Relaxed crystal structures

Sr2Ru2O7 (Cmc21), relaxed in r2SCAN:
{"group": "Cmc2_1", "cell": {"a": 3.93, "b": 25.919, "c": 5.56}, "sites": [["Sr", "4a", 0.5, 0.2014, 0.2257], ["Sr", "4a", 0.5, 0.0538, 0.78], ["Ru", "4a", 0, 0.0553, 0.2756], ["Ru", "4a", 0, 0.1607, 0.7633], ["O", "4a", 0, 0.0076, 0.991], ["O", "4a", 0, 0.1112, 0.0647], ["O", "4a", 0, 0.0942, 0.5631], ["O", "4a", 0, 0.2006, 0.498], ["O", "4a", 0, 0.2164, 0.9672], ["O", "4a", 0.5, 0.0491, 0.2765], ["O", "4a", 0.5, 0.1539, 0.7801]]}

Ca2Ru2O7 (P21), relaxed in r2SCAN:
{"group": "P2_1", "cell": {"a": 7.554, "b": 5.364, "c": 13.093, "beta": 98.36}, "sites": [["Ca", "2a", 0.3602, 0.18, 0.4326], ["Ca", "2a", 0.8567, 0.2587, 0.3924], ["Ca", "2a", 0.2725, 0.7522, 0.0893], ["Ca", "2a", 0.7834, 0.7659, 0.127], ["Ru", "2a", 0.0275, 0.2582, 0.1112], ["Ru", "2a", 0.5275, 0.2565, 0.1102], ["Ru", "2a", 0.0849, 0.7518, 0.3194], ["Ru", "2a", 0.5783, 0.7545, 0.3177], ["O", "2a", 0.9638, 0.9598, 0.021], ["O", "2a", 0.547, 0.9586, 0.02], ["O", "2a", 0.0006, 0.0671, 0.2272], ["O", "2a", 0.6145, 0.059, 0.2238], ["O", "2a", 0.072, 0.5716, 0.1797], ["O", "2a", 0.5168, 0.5615, 0.1831], ["O", "2a", 0.1391, 0.4617, 0.3829], ["O", "2a", 0.5663, 0.4805, 0.4], ["O", "2a", 0.0864, 0.9471, 0.4376], ["O", "2a", 0.6391, 0.9637, 0.4286], ["O", "2a", 0.2783, 0.1832, 0.1136], ["O", "2a", 0.7715, 0.3465, 0.0869], ["O", "2a", 0.328, 0.8537, 0.3049], ["O", "2a", 0.8283, 0.6629, 0.3072]]}

Ti2RuO6 (P42/mnm), relaxed in r2SCAN:
{"group": "P4_2/mnm", "cell": {"a": 4.61, "c": 8.914}, "sites": [["Ru", "2a", 0, 0, 0], ["Ti", "4e", 0, 0, 0.3292], ["O", "4f", 0.3014, 0.3014, 0], ["O", "8j", 0.3004, 0.3004, 0.3291]]}

Ti3Ru2O11 (C2/c), relaxed in r2SCAN:
{"group": "C2/c", "cell": {"a": 27.144, "b": 4.661, "c": 5.369, "beta": 98.25}, "sites": [["Ru", "8f", 0.0624, 0.2567, 0.264], ["Ti", "8f", 0.158, 0.2511, 0.6322], ["Ti", "4c", 0.25, 0.25, 0], ["O", "4e", 0, 0.0792, 0.25], ["O", "8f", 0.0448, 0.5582, 0.46], ["O", "8f", 0.0916, 0.9329, 0.09], ["O", "8f", 0.1321, 0.5719, 0.8173], ["O", "8f", 0.185, 0.9337, 0.4495], ["O", "8f", 0.2228, 0.5655, 0.1858]]}

Ti3Ru2O11 (P-1), relaxed in r2SCAN:
{"group": "P-1", "cell": {"a": 13.952, "b": 4.678, "c": 5.401, "alpha": 90.66, "beta": 98.32, "gamma": 79.68}, "sites": [["Ru", "2i", 0.1273, 0.201, 0.2622], ["Ru", "2i", 0.3162, 0.0937, 0.6375], ["Ti", "2i", 0.1203, 0.6953, 0.7599], ["Ti", "2i", 0.312, 0.5972, 0.1299], ["Ti", "1d", 0.5, 0, 0], ["Ti", "1h", 0.5, 0.5, 0.5], ["O", "2i", 0.0048, 0.0962, 0.2494], ["O", "2i", 0.0943, 0.5157, 0.4628], ["O", "2i", 0.0953, 0.4001, 0.9667], ["O", "2i", 0.1896, 0.8447, 0.0881], ["O", "2i", 0.1903, 0.9774, 0.5896], ["O", "2i", 0.2683, 0.4318, 0.8243], ["O", "2i", 0.2669, 0.2967, 0.3244], ["O", "2i", 0.3718, 0.7504, 0.4518], ["O", "2i", 0.3711, 0.8813, 0.9502], ["O", "2i", 0.4467, 0.3418, 0.1885], ["O", "2i", 0.4466, 0.2111, 0.6869]]}

RuNbO5 (P-1), relaxed in r2SCAN:
{"group": "P-1", "cell": {"a": 6.825, "b": 4.812, "c": 5.412, "alpha": 90.57, "beta": 102.36, "gamma": 68.31}, "sites": [["Ru", "2i", 0.2987, 0.1058, 0.2812], ["Nb", "2i", 0.2657, 0.6275, 0.7738], ["O", "2i", 0.0173, 0.0984, 0.2495], ["O", "2i", 0.2183, 0.4512, 0.4742], ["O", "2i", 0.2183, 0.3337, 0.9831], ["O", "2i", 0.4104, 0.7284, 0.1266], ["O", "2i", 0.4072, 0.8752, 0.6323]]}

BiRuO4 (P21/c), relaxed in r2SCAN+U:
{"group": "P2_1/c", "cell": {"a": 7.47, "b": 5.487, "c": 7.567, "beta": 101.3}, "sites": [["Bi", "4e", 0.1667, 0.2191, 0.3888], ["Ru", "4e", 0.3342, 0.7337, 0.2022], ["O", "4e", 0.1091, 0.5321, 0.1807], ["O", "4e", 0.1808, 0.0033, 0.1336], ["O", "4e", 0.3298, 0.655, 0.9502], ["O", "4e", 0.4415, 0.0904, 0.7869]]}

KRuO3 (P63/mmc), relaxed in r2SCAN:
{"group": "P6_3/mmc", "cell": {"a": 5.62, "c": 13.795}, "sites": [["K", "2b", 0, 0, 0.25], ["K", "4f", "1/3", "2/3", 0.0984], ["Ru", "2a", 0, 0, 0], ["Ru", "4f", "1/3", "2/3", 0.8484], ["O", "6h", 0.5215, 0.043, 0.25], ["O", "12k", 0.8357, 0.6714, 0.0787]]}

PrRuO4 (P21/c), relaxed in r2SCAN+U:
{"group": "P2_1/c", "cell": {"a": 7.459, "b": 5.554, "c": 7.642, "beta": 102.07}, "sites": [["Pr", "4e", 0.1736, 0.2225, 0.4097], ["Ru", "4e", 0.3307, 0.7289, 0.2015], ["O", "4e", 0.1133, 0.5231, 0.1746], ["O", "4e", 0.1738, -0.0098, 0.1346], ["O", "4e", 0.3326, 0.6626, 0.9516], ["O", "4e", 0.4417, 0.0963, 0.7808]]}
